Relaxed surfaces of YSc2In3Se6 (P63/mcm)

Miller indices refer to the conventional cell with roughly a = 6.8 Å, c = 15.4 Å. A slab's termination, or an adsorbate's site, needn't be the most stable one. Unless it was free, the lattice is the bulk crystal's, which may come from another functional.

A (0001) slab (12 In, 8 Sc, 24 Se and 4 Y atoms), relaxed in r2SCAN+rVV10 with the first 18 atoms held:
48
Lattice="6.8405 0 0 0 11.8481 0 0 0 30.63" pbc="T T F"
Se 2.378 0 13.044
Se 5.651 2.06 13.044
Se 2.231 3.865 13.044
Se 5.798 5.924 13.044
Se 2.231 7.984 13.044
Se 5.651 9.789 13.044
In 4.636 0 15.315
In 1.102 1.909 15.315
In 4.522 4.015 15.315
In 1.216 5.924 15.315
In 4.522 7.833 15.315
In 1.102 9.939 15.315
Se 2.378 0 17.586
Se 5.651 2.06 17.586
Se 2.231 3.865 17.586
Se 5.798 5.924 17.586
Se 2.231 7.984 17.586
Se 5.651 9.789 17.586
In 5.739 1.956 8.042
In 5.691 6.052 8.059
In 2.201 11.72 8.053
Se 4.478 0.036 9.917
Se 1.183 2.033 9.9
Se 4.613 3.882 9.917
Se 1.049 5.913 9.939
Se 4.618 7.979 9.925
Se 1.21 9.805 9.931
Sc 6.826 7.884 11.449
Sc 3.429 1.978 11.513
Sc 0.003 3.976 11.482
Y 3.406 5.948 11.465
Sc 3.41 9.847 11.478
Y 0.013 11.825 11.493
Y 3.429 5.902 19.141
Sc 0.014 7.894 19.118
Sc 3.44 9.898 19.142
Y 6.835 0.023 19.158
Sc 3.411 1.992 19.181
Sc 6.83 3.923 19.16
Se 1.18 2.054 20.695
Se 4.598 3.87 20.7
Se 1.061 5.933 20.728
Se 4.586 7.98 20.714
Se 1.155 9.779 20.714
Se 4.467 11.825 20.701
In 2.363 3.883 22.567
In 2.298 7.829 22.589
In 5.676 10.034 22.578

A (0001) slab (12 In, 8 Sc, 24 Se and 4 Y atoms), relaxed in r2SCAN+rVV10:
48
Lattice="6.8405 0 0 0 11.8481 0 0 0 30.63" pbc="T T F"
In 2.328 3.849 8.037
In 5.637 5.924 8.034
In 2.328 7.999 8.037
Se 4.41 0 9.915
Se 1.178 2.095 9.921
Se 4.611 3.911 9.906
Se 1.087 5.924 9.916
Se 4.611 7.937 9.906
Se 1.178 9.753 9.921
Y 6.779 0 11.346
Sc 3.412 1.911 11.433
Sc 3.412 9.937 11.433
Sc 0.025 3.915 11.529
Sc 0.025 7.933 11.529
Y 3.462 5.924 11.556
Se 2.33 0 13.018
Se 5.655 2.042 13.015
Se 5.655 9.806 13.015
Se 2.238 3.851 13.052
Se 5.829 5.924 13.055
Se 2.238 7.997 13.052
In 1.094 1.912 15.183
In 1.094 9.936 15.183
In 4.628 0 15.293
In 1.207 5.924 15.337
In 4.515 4.012 15.447
In 4.515 7.836 15.447
Se 2.409 0 17.575
Se 5.658 2.073 17.578
Se 2.234 3.882 17.615
Se 5.751 5.924 17.612
Se 2.234 7.967 17.615
Se 5.658 9.775 17.578
Y 0.042 0 19.074
Sc 3.446 2.009 19.101
Sc 3.446 9.839 19.101
Sc 6.833 4.013 19.197
Sc 6.833 7.835 19.197
Y 3.359 5.924 19.284
Se 4.507 0 20.714
Se 1.191 2.013 20.724
Se 4.598 3.829 20.709
Se 0.989 5.924 20.715
Se 4.598 8.019 20.709
Se 1.191 9.835 20.724
In 2.217 0 22.596
In 5.748 2.075 22.593
In 5.748 9.773 22.593

A (0001) slab (6 In, 4 Sc, 12 Se and 2 Y atoms), relaxed in r2SCAN+rVV10 with the first 9 atoms held:
24
Lattice="6.8405 0 0 -3.4202 5.924 0 0 0 28.3591" pbc="T T F"
In 2.204 0 13.044
In -1.102 1.909 13.044
In 2.318 4.015 13.044
Se 4.462 0 15.315
Se 1.189 2.06 15.315
Se -2.231 3.865 15.315
Y 0 0 16.877
Sc 3.42 1.975 16.877
Sc 0 3.949 16.877
Se 2.411 0 8.034
Se -1.206 2.088 8.034
Se 2.215 3.836 8.034
Y 0 0 9.348
Sc 3.42 1.975 9.398
Sc 0 3.949 9.398
Se 4.499 0 11.152
Se 1.171 2.027 11.152
Se -2.25 3.897 11.152
Se 2.367 0 18.523
Se -1.184 2.05 18.523
Se 2.237 3.874 18.523
In 4.833 0 20.583
In 1.004 1.739 20.583
In -2.417 4.186 20.583
